Relaxed structures: Fm-3m Cs2TeCl6(100) on I41/a SrMoO4(001)

1 cell of Cs2TeCl6(100) on 2 of SrMoO4(001), with [01-1] along [110]; the film is strained by +3.9% and +3.9% in the plane and −3.4% along its normal. The learned potential PET-MAD placed the film on the substrate, for up to three pairs of terminations. DFT then relaxed up to 6 Å on each side of the interface, with the rest of the substrate held and the rest of the film rigid, and the same atoms of each slab alone.

The interface (24 Cl, 8 Cs, 14 Mo, 56 O, 14 Sr and 4 Te atoms), relaxed in r2SCAN+rVV10:
120
Lattice="5.3917 5.3917 0 -5.3917 5.3917 0 0 0 56" pbc="T T F"
O -0.838 1.185 6.869
O 0.833 4.214 6.867
O -0.839 6.576 6.869
O 0.833 9.606 6.867
Sr 2.691 2.696 7.837
Sr 2.691 8.088 7.837
Mo -0.003 5.394 7.856
Mo 5.388 5.394 7.856
O -1.292 4.542 8.776
O 4.1 4.542 8.776
O -4.104 6.241 8.777
O 1.288 6.241 8.777
O -1.272 1.903 9.795
O 1.27 3.488 9.796
O -1.272 7.295 9.795
O 1.27 8.88 9.796
Mo -0.001 2.695 10.754
Sr -2.698 5.392 10.762
Sr 2.694 5.392 10.762
Mo -0.001 8.087 10.754
O 0.761 1.437 11.742
O -0.762 3.954 11.742
O 0.76 6.829 11.742
O -0.762 9.346 11.742
O -3.457 3.968 12.764
O 1.934 3.968 12.764
O -1.934 6.816 12.764
O 3.457 6.816 12.764
Sr 0 0 13.744
Mo -2.696 2.696 13.744
Mo 2.696 2.696 13.744
Sr 0 5.392 13.744
O 1.424 1.934 14.724
O -1.424 3.457 14.724
O 1.424 7.326 14.724
O -1.424 8.849 14.724
O -3.968 4.63 15.737
O 1.424 4.63 15.737
O -1.424 6.153 15.737
O 3.968 6.153 15.737
Sr 0 2.696 16.717
Mo -2.696 5.392 16.717
Mo 2.696 5.392 16.717
Sr 0 8.088 16.717
O -1.935 4.12 17.697
O 3.457 4.12 17.697
O -3.457 6.663 17.697
O 1.934 6.663 17.697
O -0.761 1.272 18.71
O 0.761 4.12 18.71
O -0.761 6.663 18.71
O 0.761 9.512 18.71
Mo 0 0 19.69
Sr -2.696 2.696 19.69
Sr 2.696 2.696 19.69
Mo 0 5.392 19.69
O -1.272 4.63 20.67
O 4.12 4.63 20.67
O -4.12 6.153 20.67
O 1.272 6.153 20.67
O -1.237 1.937 21.698
O 1.261 3.464 21.692
O -1.262 7.319 21.687
O 1.235 8.847 21.695
Mo 0.013 2.706 22.693
Sr -2.717 5.364 22.662
Sr 2.715 5.417 22.662
Mo -0.014 8.078 22.688
O -0.794 3.976 23.64
O 0.8 6.813 23.635
O 0.818 1.454 23.673
O -0.813 9.332 23.671
O 1.844 4.017 24.588
O -1.836 6.768 24.567
O -3.551 3.981 24.672
O 3.562 6.815 24.655
Mo -2.7 8.075 25.448
Mo -2.681 2.703 25.593
Sr 0.002 5.408 25.571
Sr 5.375 5.386 25.695
O 1.529 1.901 26.497
O -1.548 8.838 26.518
O -1.5 3.554 26.57
O 1.533 7.246 26.575
Cl 4.882 5.76 28.681
Cs 2.276 3.021 29.224
Cl -3.251 5.703 31.41
Te 4.977 5.695 31.365
Cl -0.423 8.532 31.431
Cl -0.393 2.853 31.484
Cl 2.427 5.68 31.491
Cl 5.011 5.671 33.843
Cs 2.28 8.394 33.834
Cs 2.299 2.991 33.929
Cl -0.415 5.692 33.856
Cl -0.453 3.122 36.396
Cl 2.161 5.649 36.395
Cl -2.975 5.73 36.393
Te -0.409 5.688 36.395
Cl -0.368 8.254 36.394
Cs 2.284 2.994 38.902
Cl -0.408 5.69 38.932
Cl 4.984 5.688 38.875
Cs 2.285 8.39 38.901
Cl -0.368 2.862 41.41
Cl -3.23 5.649 41.411
Cl 2.416 5.73 41.41
Te 4.983 5.688 41.411
Cl -0.453 8.514 41.412
Cs 2.287 8.385 43.882
Cs 2.286 2.999 43.997
Cl -0.406 5.688 43.971
Cl 4.978 5.686 43.97
Cl -0.451 3.123 46.441
Cl -2.974 5.659 46.441
Cl 2.152 5.713 46.448
Cl -0.37 8.252 46.441
Te -0.411 5.691 46.507
Cs 2.287 8.386 48.654
Cl -0.417 5.693 49.091

The strained slab of Fm-3m Cs2TeCl6(100) alone (24 Cl, 8 Cs and 4 Te atoms), relaxed in r2SCAN+rVV10:
36
Lattice="5.3917 5.3917 0 -5.3917 5.3917 0 0 0 33.6" pbc="T T F"
Cl 4.961 5.693 6.614
Cs 2.281 2.999 7.041
Cl -3.242 5.713 9.244
Te 4.976 5.692 9.197
Cl -0.373 2.861 9.259
Cl 2.413 5.662 9.263
Cl -0.458 8.517 9.257
Cl -0.419 5.687 11.734
Cl 4.987 5.689 11.733
Cs 2.277 8.399 11.69
Cs 2.291 2.992 11.818
Cl -0.457 3.123 14.291
Cl -2.979 5.731 14.289
Te -0.413 5.689 14.29
Cl 2.158 5.65 14.29
Cl -0.372 8.255 14.289
Cs 2.28 2.995 16.797
Cl -0.412 5.691 16.827
Cl 4.98 5.689 16.77
Cs 2.281 8.39 16.797
Cl -0.372 2.863 19.306
Cl -3.234 5.65 19.306
Cl 2.412 5.731 19.305
Te 4.979 5.689 19.306
Cl -0.457 8.514 19.307
Cs 2.283 8.386 21.777
Cs 2.282 3 21.892
Cl -0.41 5.689 21.866
Cl 4.974 5.687 21.866
Cl -0.455 3.124 24.336
Cl -2.978 5.66 24.336
Cl 2.149 5.714 24.343
Cl -0.374 8.253 24.336
Te -0.415 5.691 24.402
Cs 2.283 8.387 26.549
Cl -0.421 5.694 26.986
